Relaxed structures: InAs/In0.0625Al0.9375Sb on In0.75Al0.25As(001)

Each layer is strained to the substrate's lattice, and an alloy is one quasirandom cell.

Bulk In0.0625Al0.9375Sb, strained in its (001) plane (In0.0625Al0.9375Sb), relaxed in r2SCAN+rVV10:
{"group": "P-4m2", "cell": {"a": 8.458, "c": 12.768}, "sites": [["Al", "1b", 0.5, 0.5, 0], ["Al", "1c", 0.5, 0.5, 0.5], ["Al", "1d", 0, 0, 0.5], ["Al", "2g", 0, 0.5, 0.5001], ["Al", "2g", 0, 0.5, 0.9998], ["Al", "8l", 0.2512, 0.2523, 0.2516], ["In", "1a", 0, 0, 0], ["Sb", "4j", 0, 0.2502, 0.3752], ["Sb", "4j", 0, 0.2597, 0.8689], ["Sb", "4k", 0.2498, 0.5, 0.1247], ["Sb", "4k", 0.2513, 0.5, 0.6236]]}

A superlattice of the two layers (22 Al, 24 As, 26 In and 24 Sb atoms), relaxed in r2SCAN:
96
Lattice="8.4584 0 0 0 8.4584 0 0 0 37.7534" pbc="T T T"
In 0 0 0.757
In 4.229 0 0.763
In 0 4.229 0.765
In 4.229 4.229 0.803
As 2.113 0 2.315
As 6.346 0 2.315
As 2.104 4.229 2.331
As 6.354 4.229 2.331
In 2.112 2.111 3.877
In 6.347 2.111 3.877
In 2.112 6.347 3.877
In 6.347 6.347 3.877
As 0 2.113 5.43
As 4.229 2.114 5.426
As 0 6.346 5.43
As 4.229 6.345 5.426
In 0 0 6.98
In 4.229 0 6.979
In 0 4.229 6.979
In 4.229 4.229 6.979
As 2.113 0 8.528
As 6.345 0 8.528
As 2.114 4.229 8.532
As 6.344 4.229 8.532
In 2.112 2.112 10.081
In 6.347 2.112 10.081
In 2.112 6.347 10.081
In 6.347 6.347 10.081
As 0 2.111 11.64
As 4.229 2.104 11.625
As 0 6.348 11.64
As 4.229 6.355 11.625
In 0 0 13.201
In 4.229 0 13.193
In 0 4.229 13.187
In 4.229 4.229 13.153
As 2.134 4.229 14.715
As 6.324 4.229 14.715
As 2.118 0 14.755
As 6.34 0 14.755
In 2.137 2.132 16.285
In 6.322 2.132 16.285
In 2.137 6.326 16.285
In 6.322 6.326 16.285
As 0 2.211 17.806
As 0 6.247 17.806
As 4.229 2.116 17.897
As 4.229 6.342 17.897
In 0 0 19.243
Al 4.229 0 19.223
Al 0 4.229 19.215
Al 4.229 4.229 19.229
Sb 2.11 4.229 20.813
Sb 6.348 4.229 20.813
Sb 2.206 0 20.901
Sb 6.252 0 20.901
Al 2.126 2.137 22.43
Al 6.333 2.137 22.43
Al 2.126 6.321 22.43
Al 6.333 6.321 22.43
Sb 0 2.117 24.004
Sb 4.229 2.126 24.022
Sb 0 6.342 24.004
Sb 4.229 6.332 24.022
Al 0 0 25.592
Al 4.229 0 25.593
Al 0 4.229 25.595
Al 4.229 4.229 25.597
Sb 2.116 0 27.183
Sb 6.343 0 27.183
Sb 2.124 4.229 27.17
Sb 6.334 4.229 27.17
Al 2.133 2.123 28.759
Al 6.325 2.123 28.759
Al 2.133 6.335 28.759
Al 6.325 6.335 28.759
Sb 0 2.195 30.296
Sb 0 6.263 30.296
Sb 4.229 2.112 30.375
Sb 4.229 6.347 30.375
In 0 0 31.971
Al 4.229 0 31.968
Al 0 4.229 31.961
Al 4.229 4.229 31.961
Sb 2.114 4.229 33.55
Sb 6.344 4.229 33.55
Sb 2.201 0 33.641
Sb 6.257 0 33.641
Al 2.128 2.138 35.175
Al 6.33 2.138 35.175
Al 2.128 6.32 35.175
Al 6.33 6.32 35.175
Sb 0 2.119 36.721
Sb 0 6.34 36.721
Sb 4.229 2.137 36.753
Sb 4.229 6.321 36.753
